Relaxed structures: Im-3m Li(110) on P63/mmc Co(10-10)

7 cells of Li(110) on 6 of Co(10-10), with [1-10] along [1-210]; the film is strained by +0.4% and −1.2% in the plane and +0.6% along its normal. The learned potential PET-MAD placed the film on the substrate, for up to three pairs of terminations. DFT then relaxed up to 6 Å on each side of the interface, with the rest of the substrate held and the rest of the film rigid, and the same atoms of each slab alone.

The interface (Co72Li35), relaxed in r2SCAN+rVV10:
107
Lattice="-4.9325 0 0 -2.4663 -12.008 0 0 0 36" pbc="T T F"
Co -6.166 -9.006 6.548
Co -3.699 -9.006 6.548
Co -3.699 -5.003 6.548
Co -1.233 -5.003 6.548
Co -3.699 -1.001 6.548
Co -1.233 -1.001 6.548
Co -4.933 -11.007 7.26
Co -2.466 -11.007 7.26
Co -4.933 -7.005 7.26
Co -2.466 -7.005 7.26
Co -4.932 -3.002 7.26
Co -2.466 -3.002 7.26
Co -4.932 -9.006 8.684
Co -2.466 -9.006 8.684
Co -4.933 -5.003 8.684
Co -2.466 -5.003 8.684
Co -4.933 -1.001 8.684
Co -2.466 -1.001 8.684
Co -6.166 -11.007 9.395
Co -3.699 -11.007 9.395
Co -6.166 -7.005 9.395
Co -3.699 -7.005 9.395
Co -3.699 -3.002 9.395
Co -1.233 -3.002 9.395
Co -6.166 -9.006 10.819
Co -3.699 -9.006 10.819
Co -3.699 -5.003 10.819
Co -1.233 -5.003 10.819
Co -3.699 -1.001 10.819
Co -1.233 -1.001 10.819
Co -4.933 -11.007 11.531
Co -2.466 -11.007 11.531
Co -4.933 -7.005 11.531
Co -2.466 -7.005 11.531
Co -4.932 -3.002 11.531
Co -2.466 -3.002 11.531
Co -4.933 -9.003 12.954
Co -2.466 -9.007 12.953
Co -4.933 -5.002 12.96
Co -2.466 -5.003 12.952
Co -4.933 -1.001 12.959
Co -2.466 -0.999 12.952
Co -6.165 -11.008 13.653
Co -3.7 -11.008 13.653
Co -6.166 -7.002 13.653
Co -3.699 -7.002 13.653
Co -3.698 -3.002 13.651
Co -1.234 -3.002 13.651
Co -6.168 -9.005 15.087
Co -3.697 -9.005 15.088
Co -3.685 -5.002 15.099
Co -1.248 -5.002 15.099
Co -3.688 -1.001 15.095
Co -1.245 -1 15.095
Co -4.933 -11.023 15.768
Co -2.466 -10.986 15.767
Co -4.932 -7.025 15.765
Co -2.467 -6.989 15.766
Co -4.933 -2.995 15.757
Co -2.467 -3.004 15.759
Co -4.931 -9.029 17.225
Co -4.932 -5.013 17.159
Co -4.933 -0.983 17.172
Co -2.464 -8.982 17.251
Co -2.467 -4.994 17.394
Co -2.468 -1.013 17.352
Co -6.181 -11.003 17.836
Co -3.688 -11.007 17.83
Co -6.147 -7.003 17.828
Co -3.722 -7.007 17.83
Co -3.732 -3 17.818
Co -1.203 -3.001 17.817
Li -4.939 -4.84 19.61
Li -4.94 -1.268 19.63
Li -4.961 -8.454 19.723
Li -2.496 -9.675 19.769
Li -4.939 -11.9 19.915
Li -2.473 -6.298 19.965
Li -2.469 -3.107 20.049
Li -2.457 -11.632 22.209
Li -4.922 -6.519 22.19
Li -4.922 -3.071 22.187
Li -4.922 -9.963 22.336
Li -2.458 -8.196 22.384
Li -2.454 -4.784 22.508
Li -2.453 -1.366 22.489
Li -4.914 -11.651 24.811
Li -2.448 -9.935 24.811
Li -4.914 -8.22 24.811
Li -2.448 -6.504 24.811
Li -4.914 -4.789 24.811
Li -2.448 -3.074 24.811
Li -4.914 -1.358 24.811
Li -2.45 -11.648 27.238
Li -4.917 -9.932 27.238
Li -2.45 -8.217 27.238
Li -4.916 -6.501 27.238
Li -2.45 -4.786 27.238
Li -4.917 -3.071 27.238
Li -2.45 -1.355 27.238
Li -4.924 -11.646 29.612
Li -2.458 -9.93 29.612
Li -4.924 -8.215 29.612
Li -2.458 -6.5 29.612
Li -4.924 -4.784 29.612
Li -2.458 -3.069 29.612
Li -4.924 -1.353 29.612

The strained slab of Im-3m Li(110) alone (Li35), relaxed in r2SCAN+rVV10:
35
Lattice="-4.9325 0 0 -2.4663 -12.008 0 0 0 23.04" pbc="T T F"
Li -5.037 -11.656 6.73
Li -2.573 -9.944 6.739
Li -5.04 -8.227 6.715
Li -2.574 -6.511 6.735
Li -5.041 -4.798 6.72
Li -2.574 -3.081 6.736
Li -5.04 -1.364 6.728
Li -2.447 -11.66 9.112
Li -4.907 -9.935 9.103
Li -2.443 -8.22 9.109
Li -4.911 -6.509 9.099
Li -2.445 -4.788 9.112
Li -4.91 -3.08 9.104
Li -2.448 -1.358 9.104
Li -4.911 -11.655 11.524
Li -2.445 -9.94 11.524
Li -4.911 -8.224 11.524
Li -2.445 -6.509 11.524
Li -4.911 -4.793 11.524
Li -2.445 -3.078 11.524
Li -4.911 -1.363 11.524
Li -2.447 -11.652 13.952
Li -4.914 -9.937 13.952
Li -2.447 -8.221 13.952
Li -4.914 -6.506 13.952
Li -2.447 -4.79 13.952
Li -4.914 -3.075 13.952
Li -2.447 -1.359 13.952
Li -4.921 -11.65 16.325
Li -2.455 -9.935 16.325
Li -4.921 -8.219 16.325
Li -2.455 -6.504 16.325
Li -4.921 -4.788 16.325
Li -2.455 -3.073 16.325
Li -4.921 -1.358 16.325
